Relaxed structures from a DFT study of an O vacancy near the interface of SiO2 on the polar faces of 4H-SiC

They can include metastable forms and reference structures, such as a clean host or a free molecule. Learned potentials proposed many of the starting structures, and made any amorphous part.

A periodic cell (C182H16O125Si240, charge +1, net moment 1 μB), relaxed in HSE06:
563
Lattice="10.6704 11.089 0 -11.524 11.089 0 -0.8096 0.6209 25.9901" pbc="T T T"
C 4.058 4.636 0.518
C 3.634 15.722 0.515
C -7.927 7.627 0.637
C 3.166 7.627 0.644
C 0.966 5.303 0.735
C -4.945 6.864 0.714
C 6.154 6.865 0.717
C -2.838 9.045 0.685
C 8.274 9.032 0.717
C -3.561 12.139 0.743
C 7.537 12.136 0.744
C -6.591 12.728 0.661
C 4.508 12.722 0.658
C 0.545 16.391 0.734
C 1.886 2.383 0.774
C -1.086 3.056 0.806
C -1.919 6.071 0.821
C 0.177 8.293 0.814
C -5.789 9.822 0.782
C 5.303 9.817 0.796
C -8.778 10.562 0.768
C 2.315 10.562 0.773
C -0.675 11.209 0.776
C 10.425 11.202 0.784
C 1.46 13.472 0.774
C -1.509 14.144 0.803
C -4.492 14.983 0.789
C 6.604 14.98 0.793
C -2.338 17.16 0.813
C -0.244 19.38 0.817
Si 2.749 5.854 1.182
Si -7.899 13.99 1.246
Si 3.201 13.986 1.243
Si 2.326 16.942 1.179
Si -3.248 7.331 1.348
Si -6.221 8.09 1.338
Si 4.874 8.088 1.346
Si -4.065 10.333 1.283
Si 7.033 10.327 1.283
Si -5.79 16.221 1.305
Si 5.308 16.219 1.304
Si 0.605 3.582 1.398
Si -2.363 4.322 1.406
Si -0.23 6.588 1.447
Si 1.89 8.821 1.355
Si -1.124 9.505 1.374
Si -7.063 11.047 1.367
Si 4.032 11.044 1.373
Si -10.064 11.752 1.391
Si 1.03 11.753 1.392
Si -4.928 13.269 1.36
Si 6.169 13.265 1.362
Si 0.181 14.671 1.398
Si -2.787 15.413 1.399
Si -0.652 17.675 1.446
Si -3.671 18.412 1.358
Si 1.468 19.91 1.352
Si -1.543 20.589 1.39
Si -1.892 12.459 1.51
Si 9.205 12.455 1.511
C 2.748 5.844 3.134
C 2.323 16.933 3.131
C -3.224 7.325 3.234
C -6.221 8.076 3.221
C 4.875 8.073 3.228
C 1.901 8.806 3.242
C -4.065 10.315 3.198
C 7.032 10.313 3.2
C -7.063 11.038 3.246
C -4.931 13.242 3.245
C 6.165 13.24 3.246
C -7.905 13.989 3.171
C 3.192 13.987 3.17
C -5.798 16.202 3.205
C 5.299 16.201 3.203
C -3.65 18.408 3.241
C 1.477 19.895 3.239
C 0.618 3.61 3.274
C -2.364 4.358 3.275
C -0.224 6.574 3.299
C -1.103 9.523 3.26
C 4.032 11.036 3.251
C -10.056 11.758 3.27
C 1.039 11.758 3.271
C -1.923 12.479 3.344
C 9.174 12.477 3.344
C 0.191 14.699 3.274
C -2.79 15.448 3.271
C -0.65 17.661 3.298
C -1.526 20.61 3.27
Si 2.34 4.127 3.827
Si 4.445 6.342 3.829
Si -4.508 8.574 3.836
Si 6.589 8.572 3.84
Si -6.216 14.478 3.848
Si 4.88 14.476 3.847
Si 1.913 15.215 3.826
Si 4.019 17.432 3.824
Si 0.209 1.896 3.926
Si -0.654 4.846 3.898
Si -3.662 5.598 3.855
Si 1.495 7.073 3.857
Si -1.519 7.807 3.889
Si -7.493 9.309 3.867
Si 3.603 9.308 3.872
Si 0.614 10.027 3.883
Si -2.374 10.752 3.902
Si 8.723 10.751 3.905
Si -5.355 11.52 3.864
Si 5.741 11.518 3.867
Si -8.34 12.269 3.86
Si 2.755 12.268 3.862
Si -0.218 12.986 3.928
Si -3.227 13.724 3.895
Si 7.869 13.722 3.896
Si -1.081 15.934 3.897
Si -4.089 16.685 3.859
Si 1.069 18.162 3.854
Si -1.945 18.893 3.893
Si 0.19 21.116 3.884
C 2.342 4.127 5.738
C -3.658 5.597 5.746
C 4.451 6.344 5.733
C -4.51 8.567 5.736
C 6.586 8.565 5.74
C -6.214 14.47 5.748
C 4.882 14.469 5.746
C 1.914 15.214 5.737
C 4.023 17.433 5.728
C 1.064 18.162 5.749
C 0.199 1.898 5.799
C -0.656 4.851 5.776
C 1.492 7.074 5.753
C -1.515 7.809 5.772
C -7.493 9.305 5.761
C 3.603 9.304 5.766
C 0.618 10.03 5.779
C -2.376 10.755 5.783
C 8.72 10.754 5.784
C -5.357 11.507 5.757
C 5.739 11.505 5.758
C -8.342 12.263 5.762
C 2.753 12.261 5.765
C -0.229 12.986 5.802
C -3.23 13.721 5.776
C 7.867 13.72 5.774
C -1.084 15.938 5.776
C -4.085 16.685 5.751
C -1.943 18.896 5.775
C 0.192 21.119 5.778
Si 0.639 3.629 6.38
Si -2.372 4.361 6.37
Si 2.761 5.845 6.384
Si -0.217 6.581 6.371
Si -3.236 7.328 6.357
Si -6.216 8.067 6.365
Si 4.881 8.067 6.372
Si 1.904 8.798 6.393
Si -1.089 9.532 6.398
Si -4.085 10.278 6.393
Si 7.012 10.277 6.396
Si -7.063 11.027 6.387
Si 4.034 11.025 6.392
Si -10.044 11.758 6.402
Si 1.052 11.757 6.406
Si -1.948 12.484 6.386
Si 9.15 12.483 6.385
Si -4.941 13.227 6.377
Si 6.155 13.225 6.376
Si -7.913 13.983 6.386
Si 3.183 13.981 6.387
Si 0.211 14.717 6.382
Si -2.799 15.45 6.375
Si -5.798 16.201 6.361
Si 5.299 16.2 6.355
Si 2.333 16.932 6.38
Si -0.645 17.667 6.37
Si -3.663 18.416 6.363
Si 1.478 19.887 6.386
Si -1.516 20.62 6.399
C -2.368 4.357 8.247
C -3.237 7.332 8.234
C -5.801 16.202 8.246
C 5.296 16.199 8.239
C -0.641 17.67 8.247
C -3.666 18.421 8.239
C 0.644 3.63 8.258
C 2.757 5.843 8.284
C -0.213 6.586 8.251
C -6.214 8.063 8.261
C 4.882 8.064 8.269
C -9.193 8.797 8.277
C 1.902 8.798 8.288
C -1.088 9.538 8.285
C -4.086 10.28 8.287
C 7.011 10.279 8.288
C -7.066 11.022 8.285
C 4.031 11.02 8.29
C -10.046 11.76 8.292
C 1.048 11.759 8.299
C -1.95 12.48 8.262
C 9.148 12.479 8.256
C -4.946 13.216 8.262
C 6.151 13.214 8.258
C -7.913 13.976 8.286
C 3.183 13.973 8.286
C 0.214 14.716 8.262
C -2.795 15.446 8.255
C 2.329 16.929 8.278
C -1.515 20.624 8.282
Si -1.057 3.104 8.843
Si -1.935 6.112 8.816
Si -4.536 14.949 8.834
Si 6.563 14.945 8.828
Si -2.364 17.205 8.824
Si 1.052 5.347 8.909
Si -4.936 6.829 8.876
Si -7.913 7.563 8.907
Si 3.186 7.567 8.92
Si 0.193 8.305 8.907
Si -2.801 9.044 8.892
Si -5.794 9.783 8.911
Si 5.306 9.783 8.922
Si -8.768 10.523 8.91
Si 2.329 10.523 8.919
Si -11.763 11.266 8.904
Si -0.667 11.267 8.909
Si -3.653 12.007 8.911
Si 7.446 12.006 8.911
Si -6.645 12.742 8.935
Si 4.453 12.74 8.938
Si -9.616 13.491 8.922
Si 1.481 13.49 8.925
Si -1.487 14.194 8.851
Si -7.493 15.699 8.918
Si 3.604 15.695 8.912
Si 0.623 16.434 8.909
Si -5.363 17.921 8.889
Si -0.231 19.389 8.897
Si -3.23 20.135 8.9
C -1.044 3.091 10.703
C -1.934 6.115 10.664
C -1.476 14.179 10.717
C -4.545 14.937 10.686
C 6.555 14.933 10.677
C -2.364 17.208 10.672
C 1.051 5.344 10.819
C -4.934 6.825 10.772
C -7.91 7.562 10.812
C 3.187 7.569 10.828
C 0.182 8.304 10.81
C -2.803 9.039 10.789
C -5.795 9.779 10.818
C 5.306 9.781 10.826
C -8.772 10.522 10.8
C 2.323 10.525 10.81
C -11.765 11.273 10.795
C -0.675 11.276 10.809
C -3.652 12.008 10.829
C 7.451 12.009 10.82
C -9.617 13.499 10.828
C 1.477 13.496 10.834
C -7.489 15.699 10.826
C 3.607 15.694 10.818
C 0.62 16.427 10.819
C -5.363 17.918 10.788
C -0.235 19.381 10.786
C -3.23 20.133 10.794
C -6.649 12.739 10.866
C 4.45 12.737 10.866
Si -2.366 4.348 11.081
Si -2.797 15.445 11.09
Si -1.511 1.423 11.445
Si -5.329 5.086 11.374
Si -0.261 6.557 11.39
Si -3.217 7.287 11.362
Si -6.204 8.05 11.441
Si -9.204 8.795 11.409
Si 1.892 8.803 11.426
Si -1.1 9.553 11.401
Si -4.082 10.265 11.406
Si 7.019 10.278 11.434
Si -10.054 11.765 11.402
Si 1.043 11.765 11.412
Si -1.946 12.514 11.45
Si 6.178 13.249 11.441
Si -4.927 13.258 11.441
Si -5.758 16.183 11.391
Si 2.333 16.927 11.446
Si -0.687 17.649 11.393
Si -3.645 18.389 11.384
Si -1.512 20.63 11.388
Si 0.601 3.621 11.452
Si 2.762 5.844 11.457
Si 4.897 8.059 11.468
Si -7.081 10.999 11.467
Si 4.021 10.996 11.479
Si -7.928 13.993 11.499
Si 3.172 13.987 11.496
Si 0.174 14.709 11.459
C -2.358 4.329 12.805
C -2.79 15.428 12.814
C -5.282 5.072 13.252
C -0.289 6.531 13.291
C -3.196 7.251 13.258
C -9.22 8.791 13.283
C 1.865 8.8 13.303
C -1.114 9.578 13.314
C -4.089 10.245 13.302
C 7.02 10.277 13.321
C -10.045 11.766 13.26
C 1.04 11.766 13.274
C -5.71 16.167 13.274
C -0.714 17.619 13.295
C -3.626 18.358 13.279
C -1.507 20.645 13.256
C -1.513 1.45 13.421
C 0.561 3.626 13.406
C 2.78 5.859 13.364
C -6.189 8.039 13.38
C 4.915 8.052 13.413
C -7.079 10.979 13.401
C 4.019 10.976 13.402
C -4.912 13.265 13.377
C 6.195 13.261 13.37
C 0.129 14.711 13.416
C 2.352 16.941 13.351
C -1.96 12.539 13.476
C -7.947 14.012 13.463
C 3.152 14.006 13.461
Si -0.909 4.785 13.837
Si -3.465 5.416 13.775
Si -1.51 7.804 13.809
Si -1.336 15.885 13.844
Si -3.892 16.532 13.788
Si -1.93 18.904 13.839
Si -2.742 2.872 13.862
Si -6.549 6.281 13.906
Si 4.552 6.294 13.934
Si 1.416 7.07 13.898
Si -4.452 8.474 13.913
Si -10.479 10.043 13.873
Si 0.614 10.052 13.899
Si -2.427 10.786 13.897
Si 8.729 10.773 13.918
Si -5.357 11.506 13.9
Si -3.185 13.987 13.879
Si 4.924 14.494 13.947
Si 0.992 18.157 13.891
Si 0.224 1.871 13.986
Si 2.238 4.198 14.046
Si 6.663 8.527 13.958
Si -7.544 9.208 14.013
Si 3.553 9.214 14.04
Si 5.746 11.515 13.96
Si -8.365 12.241 13.96
Si 2.737 12.231 13.959
Si -0.199 12.965 14.011
Si -6.186 14.504 13.97
Si 1.818 15.282 14.042
C -2.383 4.401 15.123
C -2.816 15.505 15.131
H 1.244 7.138 15.344
H 0.843 18.23 15.341
O -1.542 7.978 15.444
O -6.289 6.149 15.531
O -10.416 10.21 15.516
O 0.623 10.223 15.545
O 8.74 10.518 15.547
O -5.274 11.438 15.536
O -1.982 19.035 15.467
O 0.435 1.654 15.643
O 4.789 6.145 15.564
O -4.135 8.422 15.566
O 6.997 8.565 15.586
O -7.749 8.94 15.627
O 5.652 11.535 15.575
O -8.554 12.117 15.594
O 2.534 12.092 15.588
O -6.026 14.707 15.604
O 5.104 14.706 15.573
O 1.978 4.486 15.662
O 3.313 8.94 15.657
O 0.017 12.752 15.671
O 1.573 15.577 15.658
O -2.745 10.526 15.755
Si -3.03 20.099 16.115
H -2.403 4.438 16.209
Si -2.678 8.829 16.169
Si -9.989 11.63 16.203
Si 1.117 11.627 16.23
H -2.838 15.548 16.215
Si -6.356 15.987 16.541
Si 4.78 15.99 16.498
Si -4.148 11.248 16.636
H -0.699 1.73 17.095
Si 2.369 5.139 17.102
O 2.432 6.752 17.087
Si 3.079 8.242 17.119
Si -7.976 8.253 17.089
Si 5.807 11.83 17.141
Si 2.005 16.228 17.088
O 2.079 17.841 17.078
O -3.695 12.668 17.186
H -0.863 13.032 17.238
O 7.036 12.854 17.337
O 3.478 15.645 17.385
O -7.675 15.663 17.422
O -4.802 5.27 17.627
O -6.491 8.227 17.728
O -2.29 8.797 17.698
O -4.615 10.187 17.729
O 4.469 12.535 17.735
O -5.284 16.33 17.692
O -2.758 20.054 17.679
O 4.54 8.183 17.791
O -9.861 11.489 17.799
O 1.25 11.483 17.825
O 6.076 10.397 17.852
O -1.072 1.504 17.955
O -8.978 9.093 18.035
O 2.084 9.087 18.074
O -1.257 12.772 18.08
O 1.473 4.597 18.333
O 1.118 15.697 18.33
Si 8.195 13.211 18.404
Si -2.748 13.258 18.389
O -2.844 14.872 18.452
O -2.351 3.741 18.552
Si -5.374 8.994 18.575
Si 5.588 9.065 18.636
O -2.571 17.567 18.643
O -2.051 6.41 18.777
Si -9.58 10.319 18.909
Si 1.492 10.313 18.95
Si -7.036 13.542 18.937
Si -3.11 19.077 18.91
O -4.265 7.923 19.043
Si -2.648 7.89 18.994
O -4.721 19.167 19.033
Si 4.153 13.294 19.134
Si -5.207 5.024 19.22
O 2.602 13.711 19.272
Si -5.652 16.216 19.313
O -8.599 13.698 19.369
O 5.096 14.555 19.384
Si -2.813 16.172 19.439
Si -2.39 5.015 19.544
O -6.44 12.182 19.587
O -6.18 14.727 19.633
Si 1.829 3.738 19.68
O 0.074 10.019 19.66
O -3.263 12.554 19.742
Si 1.514 14.826 19.655
H 4.399 17 19.678
H -6.618 17.222 19.741
O -0.294 21.104 19.67
O 7.754 12.522 19.797
O -6.055 9.624 19.87
O 4.874 9.55 19.985
O -3.882 5.225 20.123
O -8.492 10.672 20.067
O -4.26 16.344 20.132
O 0.478 3.031 20.21
O 2.522 10.652 20.168
O 0.173 14.112 20.2
O -2.414 19.651 20.231
O -2.039 8.601 20.284
O 4.55 12.241 20.28
Si -6.917 10.88 20.395
O -1.689 15.94 20.564
Si 4.073 10.757 20.673
O -1.368 4.815 20.761
Si -0.989 9.699 20.835
Si -1.396 20.761 20.804
O 2.39 4.695 20.884
O 2.059 15.78 20.874
O 9.255 10.94 21.292
O -1.835 10.99 21.315
Si 8.254 12.213 21.295
Si -2.793 12.297 21.268
Si -0.886 14.721 21.268
Si -0.53 3.571 21.364
O -1.918 13.581 21.712
O -1.547 2.405 21.781
O 1.022 6.697 21.789
O 0.662 17.814 21.759
O -6.523 11.015 21.952
O -0.231 9.028 22.092
O -0.651 20.103 22.079
Si 1.635 5.253 22.206
O 4.524 10.669 22.224
O 6.928 11.989 22.214
O -4.12 12.161 22.192
Si 1.268 16.367 22.17
O 0.418 4.199 22.538
O 0.015 15.351 22.471
Si 0.184 7.644 22.792
Si -0.214 18.725 22.769
Si -5.44 11.63 22.991
Si 5.624 11.517 23.076
O -1.142 6.811 23.241
O -1.53 17.871 23.216
O 2.531 5.515 23.525
O 2.131 16.607 23.513
O 4.794 12.656 23.836
O -6.269 12.673 23.877
O -2.262 4.459 24.125
O 1.14 7.926 24.07
O -4.949 10.606 24.127
O -2.688 15.557 24.128
O 0.725 19.008 24.061
O -7.418 14.794 24.238
O 3.688 14.787 24.24
O -6.011 5.99 24.334
O -7.156 8.185 24.282
O -4.417 8.238 24.309
O 3.932 8.187 24.292
O -8.707 10.118 24.345
O -2.405 10.409 24.346
O 6.159 10.651 24.317
O -1.752 13.136 24.331
O -6.449 17.086 24.331
O -4.848 19.339 24.307
O -1.33 2.038 24.356
O 2.38 10.119 24.354
O -0.004 11.248 24.355
O -11.095 11.251 24.354
O -8.883 12.667 24.379
O 2.199 12.672 24.384
O -2.816 21.474 24.361
Si -1.512 5.877 24.499
Si -1.923 16.969 24.491
Si -7.847 16.269 24.623
Si 3.262 16.263 24.623
Si -5.777 7.513 24.84
Si 5.316 7.519 24.841
Si -8.651 8.565 24.779
Si 2.439 8.567 24.787
Si -3.807 9.695 24.807
Si -7.44 13.3 24.768
Si 3.653 13.29 24.761
Si 7.315 9.677 24.855
Si -9.592 11.322 24.915
Si 1.496 11.324 24.922
Si -1.467 11.642 24.904
Si 9.636 11.631 24.914
Si -2.299 3.125 25.075
Si -2.717 14.216 25.069
O -0.102 5.669 25.314
O -0.52 16.753 25.315
O -2.553 6.753 25.381
O -4.056 13.219 25.357
O 7.021 13.235 25.359
O -2.957 17.862 25.372
H 0.994 3.013 25.67
H -0.647 8.865 25.71
H 4.463 10.447 25.694
H -6.624 10.457 25.678
H 0.567 14.101 25.67
H -5.272 15.593 25.685
H 5.828 15.589 25.689
H -1.075 19.956 25.713
